Relaxed structures: amorphous Zn79In13Mg8 oxide

A learned potential made each cell by melting and quenching, and DFT then relaxed it at 0 K.

A cell of the glass, with its volume free (In6Mg4O51Zn38), relaxed in r2SCAN+rVV10:
99
Lattice="10.7483 0 0 0 10.7483 0 0 0 10.7483" pbc="T T T"
Zn 2.249 4.962 0.042
In 1.349 7.926 0.025
O 6.892 0.253 0.055
Zn 5.472 1.529 0.219
In 8.254 7.426 0.188
Zn 4.598 7.037 0.425
O 4.243 5.013 0.536
O 1.237 10.119 0.541
O 6.843 2.896 0.69
O 10.062 8.269 0.743
O 9.512 0.734 0.872
O 3.811 1.016 0.914
O 8.301 5.623 1.194
Zn 9.928 3.958 1.286
O 1.085 4.198 1.476
O 2.195 6.726 1.48
Zn 7.811 10.735 1.735
O 7.552 8.8 1.881
Zn 0.379 0.442 2.016
Zn 4.8 4.818 2.42
O 5.038 6.88 2.364
Zn 7.43 2.78 2.558
Zn 3.403 0.563 2.681
Zn 0.978 5.819 2.671
Zn 3.296 7.624 2.83
In 9.408 8.319 2.797
Zn 1.882 3.223 2.914
O 9.2 3.691 3.063
Zn 7.966 5.358 3.081
O 2.844 9.462 3.144
Zn 6.366 7.946 3.239
O 1.589 1.371 3.27
O 7.602 1.028 3.358
O 6.381 4.244 3.365
O 10.245 10.105 3.508
O 0.303 7.403 3.643
O 3.59 3.764 3.652
O 8.064 7.12 3.931
Zn 1.165 9.193 4.09
O 4.509 0.743 4.329
O 0.989 4.677 4.379
Zn 9.106 0.48 4.621
O 2.883 6.92 4.628
Mg 6.387 0.894 4.886
O 5.34 8.622 4.867
Zn 3.733 9.788 4.924
Zn 4.184 2.526 5.085
In 9.979 3.753 5.102
Mg 2.933 4.97 5.059
Zn 1.411 1.192 5.28
Zn 6.407 4.276 5.337
Zn 1.027 6.672 5.343
O 10.268 1.727 5.57
O 8.258 4.74 5.648
Mg 8.687 6.605 5.69
Zn 4.529 7.052 5.691
O 1.905 10.046 5.749
O 7.733 10.566 5.871
O 5.964 2.458 6.01
O 4.76 5.107 6
Zn 6.562 9.036 6.301
O 2.661 2.326 6.428
O 10.36 7.076 6.584
O 2.067 5.59 6.821
O 7.577 7.553 6.906
O 10.532 3.833 7.411
Zn 9.906 2.007 7.634
Zn 1.681 3.714 7.55
Zn 1.356 10.049 7.637
O 4.601 7.192 7.715
Zn 7.761 0.006 7.822
Zn 3.801 5.407 7.784
Zn 3.627 1.492 7.943
Zn 6.48 2.755 7.864
Zn 1.047 6.743 8.002
Zn 9.35 7.93 8.042
O 5.876 9.86 7.973
In 6.579 6.486 8.321
O 0.103 0.565 8.393
O 8.098 1.795 8.385
Zn 4.183 8.921 8.525
O 3.046 10.525 8.544
O 0.65 8.55 8.767
O 6.341 4.523 8.907
O 2.958 4.125 8.979
Zn 10.064 4.874 9.049
O 5.039 2.081 9.056
O 8.646 6.295 9.145
O 8.549 9.363 9.101
O 0.862 5.962 9.771
Zn 6.544 9.483 9.784
Zn 4.7 3.804 9.884
In 10.251 10.219 10.057
O 6.277 7.564 10.158
O 9.342 3.551 10.276
O 3.468 8.417 10.332
Zn 8.309 1.82 10.386
Mg 7.591 4.469 10.5
Zn 3.001 10.463 10.545

A cell of the glass, with its volume free (In6Mg4O51Zn38), relaxed in r2SCAN+rVV10:
99
Lattice="10.6206 0 0 0 10.6206 0 0 0 10.6206" pbc="T T T"
O 0.044 1.186 0.2
O 2.388 9.723 0.169
Zn 9.269 7.654 0.383
Zn 3.24 2.907 0.531
O 4.254 7.163 0.529
O 7.355 7.433 0.527
O 4.552 1.519 0.555
O 9.385 5.636 0.716
Zn 0.602 4.949 0.948
O 6.032 4.567 1.019
O 1.598 6.686 1.261
Zn 3.675 10.599 1.448
Zn 5.929 2.648 1.479
Zn 5.764 7.986 1.455
O 10.195 8.905 1.51
O 7.628 1.742 1.556
O 1.783 3.494 1.649
Zn 7.253 10.403 1.607
Zn 7.666 5.539 1.71
Zn 0.966 1.715 1.88
O 5.396 9.816 2.029
Zn 3.209 7.208 2.259
Zn 0.435 7.444 2.628
O 2.561 0.822 2.828
Zn 5.233 5.074 2.774
O 6.329 6.745 2.91
Mg 9.886 10.031 3.09
O 10.197 1.389 3.218
Zn 8.439 2.269 3.209
O 5.16 3.103 3.29
Zn 1.999 4.684 3.258
O 0.272 5.597 3.333
O 8.002 9.728 3.337
O 7.89 4.227 3.405
O 3.588 5.73 3.48
O 3.457 8.51 3.688
Zn 7.37 7.953 3.989
O 0.468 8.784 4.037
Zn 5.015 9.737 3.969
Zn 2.092 9.887 4.101
In 3.6 2.134 4.338
In 9.412 4.969 4.584
O 1.983 3.397 4.691
Zn 0.465 2.142 4.789
Zn 4.411 7.045 4.769
O 7.762 1.865 4.992
In 6.357 3.616 5.045
O 8.591 6.82 5.1
O 4.231 0.344 5.301
O 6.229 8.979 5.272
Zn 7.685 10.451 5.317
O 1.357 0.573 5.425
Zn 10.184 7.957 5.529
O 5.722 5.7 5.566
O 10.234 3.558 5.92
O 4.673 2.843 6.106
Zn 1.322 4.675 6.161
O 9.254 9.474 6.337
O 0.623 6.606 6.471
O 3.993 7.523 6.646
Zn 2.841 0.435 6.7
O 7.567 4.137 6.719
In 7.391 6.318 6.767
Zn 5.474 1.212 6.919
Zn 0.254 10.413 6.866
In 8.669 2.345 7.025
Zn 4.467 5.662 7.122
Zn 5.319 8.913 7.075
O 7.293 0.62 7.212
Zn 2.181 7.69 7.162
O 2.828 4.69 7.307
O 1.852 9.545 7.593
O 6.978 8.167 7.841
O 10.002 1.086 8.025
Mg 3.738 3.087 8.072
Zn 10.441 7.131 8.318
In 8.336 9.798 8.338
O 4.699 10.328 8.264
O 2.449 1.611 8.351
O 8.76 6.167 8.445
O 5.467 2.382 8.62
Zn 6.652 3.822 8.592
O 5.84 5.623 8.634
O 1.673 6.962 8.968
Zn 0.691 2.111 9.117
Zn 1.998 5.082 9.064
Zn 2.909 10.401 9.081
O 8.336 3.029 9.204
Zn 7.086 7.026 9.376
O 9.877 8.736 9.361
Mg 5.706 0.784 9.642
O 0.508 4.013 9.641
Zn 9.284 4.661 9.565
O 3.535 4.203 9.837
O 7.47 10.603 10.176
Mg 4.863 5.468 10.365
Zn 8.703 1.593 10.488
Zn 2.485 7.784 10.46
Zn 0.352 9.882 10.612

A cell of the glass, with its volume free (In6Mg4O51Zn38), relaxed in r2SCAN+rVV10:
99
Lattice="10.6205 0 0 0 10.6205 0 0 0 10.6205" pbc="T T T"
Mg 5.902 9.398 0.024
O 8.397 4.97 0.051
O 2.101 0.917 0.191
O 5.955 7.344 0.388
O 0.002 3.171 0.47
Zn 2.865 7.953 0.604
O 8.938 7.925 0.667
Zn 3.892 2.979 0.884
Zn 1.569 4.77 0.929
Zn 7.651 6.517 0.944
Zn 0.111 7.202 0.89
O 1.197 8.814 1.017
O 9.916 0.355 1.109
Zn 4.696 5.983 1.178
O 7.762 2.503 1.349
O 5.374 4.222 1.316
O 4.234 9.028 1.535
Zn 3.293 0.047 1.571
O 2.833 6.228 1.58
Zn 8.772 9.564 1.79
O 6.841 9.95 1.767
In 0.764 1.765 1.86
In 9.169 4.083 1.889
O 4.581 1.458 2.145
O 0.126 5.59 2.345
O 2.339 3.282 2.38
In 6.656 1.366 2.719
O 7.738 5.472 2.73
In 5.837 8.339 2.72
Zn 0.86 9.471 2.9
O 1.925 0.438 3.012
Zn 5.993 4.532 3.172
O 5.114 6.396 3.154
O 10.216 2.862 3.329
Zn 3.148 6.821 3.416
O 9.665 8.785 3.369
Zn 3.269 1.954 3.536
Zn 1.061 4.206 3.576
Zn 10.486 6.998 3.738
O 1.589 7.934 3.885
O 8.007 0.677 4.147
O 6.044 2.886 4.216
Zn 7.859 6.342 4.469
O 6.871 8.129 4.525
Zn 8.385 9.512 4.698
Zn 9.519 1.723 4.8
O 9.608 6.195 5.272
O 3.621 7.165 5.325
O 3.336 1.803 5.395
O 1.436 4.424 5.399
Zn 5.464 7.017 5.639
Zn 2.107 8.501 5.61
Zn 5.236 1.546 5.698
O 0.165 0.717 5.901
Zn 6.962 3.565 5.896
O 6.726 5.521 5.891
O 8.843 3.138 6.072
Zn 10.236 4.572 6.207
Zn 2.399 5.95 6.204
Zn 1.982 0.756 6.464
Zn 2.583 3.276 6.505
O 8.889 9.169 6.561
O 5.842 10.571 6.694
Zn 9.826 7.445 6.803
O 1.119 7.227 6.912
O 2.605 9.604 7.084
O 5.726 2.72 7.177
Zn 7.139 9.14 7.32
O 3.263 4.848 7.51
O 5.72 7.773 7.529
Zn 4.455 9.383 7.549
Zn 10.124 10.477 7.498
Zn 7.103 5.954 7.75
Zn 9.303 2.555 7.857
O 2.441 1.994 7.993
O 10.612 4.066 8.099
O 8.725 6.781 8.317
Mg 4.528 3.716 8.442
Mg 1.718 8.302 8.393
In 6.264 1.052 8.538
O 10.332 1.252 8.926
O 0.042 9.13 8.881
O 5.868 5.106 9.002
O 7.824 2.323 9.145
Zn 2.32 5.544 9.077
Zn 5.049 6.876 9.186
O 7.37 9.791 9.236
Mg 1.098 2.751 9.331
Zn 9.748 5.334 9.293
O 4.684 10.252 9.32
Zn 3.42 1.075 9.379
O 3.196 7.4 9.355
Zn 8.857 8.496 9.42
O 5.033 2.345 9.83
O 2.701 3.884 10.137
O 0.741 6.071 10.087
Zn 0.581 10.285 10.348
In 6.731 3.663 10.408
Zn 9.066 1.648 10.533

A cell of the glass, with its volume free (In6Mg4O51Zn38), relaxed in r2SCAN+rVV10:
99
Lattice="10.7404 0 0 0 10.7404 0 0 0 10.7404" pbc="T T T"
O 2.383 6.953 0.071
O 10.288 5.467 0.167
Zn 4.102 6.032 0.191
Mg 2.779 0.369 0.332
O 0.945 10.423 0.302
O 8.966 2.935 0.749
Zn 6.965 6.592 0.779
O 6.057 1.817 0.918
Zn 1.848 8.631 0.888
O 8.651 10.586 0.959
O 3.644 9.515 1.07
Zn 5.551 3.71 1.173
Zn 9.937 7.113 1.199
O 6.152 8.335 1.419
Zn 7.911 1.533 1.517
Zn 2.519 3.393 1.592
O 5.389 5.646 1.585
Zn 10.436 10.42 1.729
Zn 7.849 9.065 1.76
O 2.959 1.559 1.916
Zn 9.251 4.447 1.905
O 8.386 6.151 2.145
O 0.227 8.367 2.215
Zn 4.846 1.372 2.443
O 2.461 4.982 2.567
Zn 4.726 8.971 2.617
O 5.117 3.333 3.07
O 0.072 0.454 3.406
In 4.383 5.47 3.447
Zn 1.903 1.038 3.46
O 7.897 1.493 3.496
O 10.116 3.891 3.558
O 5.381 10.604 3.559
O 8.134 8.812 3.668
Zn 7.575 6.826 3.761
O 4.209 7.695 3.959
Mg 9.749 1.96 4.052
Zn 6.546 2.709 4.17
In 10.187 8.161 4.185
In 1.352 4.604 4.319
Zn 7.297 10.505 4.274
O 6.107 5.988 4.649
O 1.846 2.495 4.773
O 2.455 10.281 4.792
O 1.036 6.949 5.025
O 8.982 6.575 5.117
Zn 4.42 0.184 5.225
Zn 9.21 4.623 5.237
O 3.36 4.859 5.198
In 2.623 8.245 5.179
O 5.202 2.016 5.595
Zn 3.535 2.914 5.638
Zn 0.738 0.079 5.694
O 7.647 3.498 5.666
Zn 5.347 7.481 5.721
O 10.034 1.536 5.926
O 10.114 9.259 5.967
O 0.216 4.517 6.123
Zn 6.345 4.776 6.097
O 7.275 0.097 6.251
O 3.667 7.317 6.733
Zn 8.722 7.796 6.688
Zn 9.132 0.041 6.782
Zn 6.773 1.934 6.755
O 4.425 10.063 6.894
Zn 0.445 6.249 6.954
O 6.787 7.932 7.01
In 0.71 2.69 7.074
Zn 3.385 5.205 7.139
O 1.332 0.702 7.523
O 2.775 3.255 7.479
Zn 6.188 9.772 7.548
O 5.358 5.096 7.624
Mg 3.135 0.174 8.026
O 9.829 7.04 8.017
O 1.884 5.898 8.278
Zn 6.204 6.752 8.457
O 9.35 0.05 8.742
O 6.862 2.322 8.67
O 10.141 3.102 8.66
In 2.933 7.661 8.706
Zn 8.731 1.929 8.997
O 2.289 9.494 9.058
Zn 0.543 10.45 9.093
Zn 6.149 4.092 9.158
Zn 3.192 3.023 9.334
Zn 9.059 6.232 9.514
O 6.389 10.058 9.48
O 3.801 1.168 9.594
O 4.816 7.399 9.611
O 7.223 5.634 9.748
Zn 5.731 1.142 9.853
Zn 8.315 9.663 9.921
Zn 1.338 5.47 10.132
O 4.508 4.141 10.274
Zn 10.544 3.326 10.506
O 1.715 3.534 10.589
Mg 5.17 9.004 10.631
O 8.584 7.928 10.731

A cell of the glass, with its volume free (In6Mg4O50Zn37), relaxed in r2SCAN+rVV10:
97
Lattice="10.6546 0 0 0 10.6546 0 0 0 10.6546" pbc="T T T"
Zn 8.02 3.063 0.134
Zn 0.558 3.368 0.217
O 4.001 0.791 0.257
O 7.31 1.171 0.276
In 8.196 6.054 0.495
Zn 9.43 0.828 0.711
O 5.192 9.21 0.671
O 5.297 3.513 1.042
O 1.268 4.975 0.981
O 3.759 6.562 0.962
Mg 7.194 9.644 1.013
Zn 5.511 1.587 1.193
Zn 5.46 7.456 1.273
In 3.352 4.454 1.428
O 1.56 10.257 1.489
O 10.553 2.122 1.584
Zn 3.528 10.085 1.627
O 8.345 4.046 1.779
O 8.997 10.032 1.845
O 6.615 6.177 1.983
O 9.417 6.9 2.007
In 0.024 8.75 2.03
O 2.864 2.68 2.449
Zn 6.5 4.272 2.386
Zn 1.455 1.336 2.502
Zn 0.26 5.727 2.521
Zn 3.188 7.266 2.748
O 1.306 7.352 2.923
O 6.914 8.778 2.852
O 5.615 0.864 3.029
Zn 9.598 3.107 3.014
Zn 7.852 7.082 3.244
O 3.646 9.114 3.294
O 3.342 5.443 3.585
Zn 4.206 2.268 3.739
Zn 8.395 9.817 3.683
Zn 5.514 9.582 3.809
O 0.082 4.411 3.932
O 5.718 3.6 4.01
Zn 6.888 1.829 4.131
O 1.346 0.717 4.325
O 10.224 9.099 4.287
O 8.824 2.027 4.442
Mg 1.11 8.017 4.728
Zn 1.864 4.914 4.834
Zn 4.853 5.136 4.758
O 8.408 6.801 5.003
Mg 3.171 10.22 4.962
Zn 10.128 0.458 5.079
Zn 9.728 5.373 5.323
O 3.657 1.436 5.43
O 8.244 10.13 5.565
Zn 1.792 2.072 5.703
O 0.755 6.348 5.672
O 5.054 9.554 5.679
O 6.429 1.744 6.018
Mg 9.077 8.413 6.038
O 5.301 6.289 6.139
O 2.419 8.697 6.099
Zn 8.119 2.703 6.285
O 2.316 3.798 6.363
Zn 7.196 6.225 6.458
Zn 4.357 7.956 6.548
Zn 6.601 10.466 6.484
O 8.481 4.597 6.664
O 0.501 0.965 6.776
Zn 4.738 2.077 6.809
Zn 1.228 7.176 7.311
Zn 1.385 9.948 7.297
O 10.57 8.626 7.434
O 7.97 7.691 7.582
O 8.353 1.745 7.914
Zn 2.299 4.256 8.229
O 6.202 10.137 8.425
In 10.31 1.678 8.521
Zn 8.854 4.707 8.54
O 4.595 7.845 8.608
O 5.022 2.22 8.673
O 1.923 6.173 8.699
Zn 6.551 8.142 8.744
O 2.508 10.423 8.828
Zn 6.859 1.243 8.951
O 1.519 2.657 9.236
In 9.444 8.355 9.202
Zn 3.201 1.86 9.539
In 4.413 9.846 9.45
O 9.632 6.175 9.572
Zn 3.669 6.463 9.606
O 9.643 3.306 9.727
Zn 5.456 3.923 9.701
O 3.637 4.486 9.733
O 10.066 10.611 9.719
O 7.208 4.669 9.754
Zn 1.246 10.012 10.246
Zn 0.813 6.328 10.314
O 7.66 8.131 10.411
O 0.464 8.226 10.591

A cell of the glass, with its volume free (In8Mg3O54Zn39), relaxed in r2SCAN+rVV10:
104
Lattice="10.8119 0 0 0 10.8119 0 0 0 10.8119" pbc="T T T"
Zn 7.227 2.053 0.011
O 3.189 0.139 0.139
Zn 9.826 8.777 0.096
Zn 10.257 3.58 0.379
Zn 5.988 4.964 0.427
O 5.056 8.647 0.409
O 4.301 6.081 0.508
Zn 8.901 6.045 0.615
O 5.542 1.472 0.881
In 2.265 1.783 0.972
Zn 6.819 7.99 0.95
O 1.989 8.322 0.983
Zn 4.875 10.446 1.146
O 8.635 1.864 1.402
In 0.768 6.729 1.375
O 10.192 10.211 1.451
Zn 3.737 7.81 1.665
O 3.055 3.565 1.845
O 9.457 4.582 1.809
O 9.702 7.417 1.861
Zn 1.14 9.713 2.116
Zn 4.899 2.79 2.207
O 6.239 4.227 2.213
Zn 8.787 0.145 2.539
Zn 8.067 3.352 2.542
O 1.755 0.746 2.641
O 6.916 7.254 2.745
O 4.241 9.86 2.86
O 7.046 10.307 3.145
O 1.323 6.015 3.258
Zn 5.717 5.73 3.416
O 4.227 7.039 3.374
Zn 2.325 4.315 3.506
Mg 8.694 7.233 3.544
Zn 10.403 4.918 3.564
In 5.694 8.693 3.724
Zn 0.456 1.534 3.859
O 4.634 2.043 4.012
O 1.614 9.117 3.972
O 0.58 3.404 4.12
In 3.064 0.056 4.238
O 9.858 0.324 4.24
In 6.409 1.064 4.319
O 7.887 2.633 4.344
Zn 2.486 7.335 4.331
O 9.008 5.58 4.66
Zn 10.705 9.418 4.856
O 9.158 8.285 5.122
O 5.997 5.003 5.255
O 1.896 1.385 5.368
Zn 4.625 3.557 5.403
O 2.906 4.412 5.367
Mg 7.825 4.25 5.533
Zn 9.012 1.427 5.649
O 6.185 8.2 5.629
O 4.306 10.31 5.837
Zn 1.393 3.216 5.957
Zn 7.74 9.33 6.027
O 7.309 0.444 6.07
Zn 9.677 6.671 6.222
O 3.051 7.28 6.181
Zn 6.235 6.458 6.523
O 0.512 9.471 6.72
Zn 4.453 8.571 6.762
Zn 1.231 0.42 6.856
Zn 2.433 5.521 7.003
O 4.889 2.594 7.078
O 10.223 1.198 7.175
O 7.974 3.122 7.155
Zn 4.11 0.75 7.256
O 0.481 6.447 7.25
Zn 1.609 8.051 7.347
O 8.041 6.002 7.377
Zn 6.693 1.723 7.493
O 1.141 3.869 7.755
O 8.277 9.28 7.886
Zn 9.991 10.11 8.026
O 5.788 7.541 8.14
O 2.463 0.739 8.304
Zn 9.487 2.466 8.377
Zn 4.679 3.792 8.564
Zn 7.714 4.476 8.642
O 3.003 8.616 8.626
O 5.68 0.475 8.654
O 3.585 5.416 8.698
Zn 1.666 2.419 8.853
Mg 0.005 5.461 8.907
In 7.896 7.501 8.933
Zn 7.277 10.368 9.257
O 8.433 1.163 9.544
O 9.464 4.079 9.458
In 4.341 7.362 9.581
O 0.115 10.019 9.7
Zn 2.067 9.971 9.668
O 6.302 3.667 9.761
Zn 4.505 1.233 9.932
O 3.351 2.835 9.936
O 9.806 6.992 9.88
O 0.589 2.143 10.604
O 7.177 6.321 10.609
O 7.862 9.067 10.563
In 2.922 4.705 10.719
Zn 9.984 0.697 10.771
O 0.947 5.191 10.774
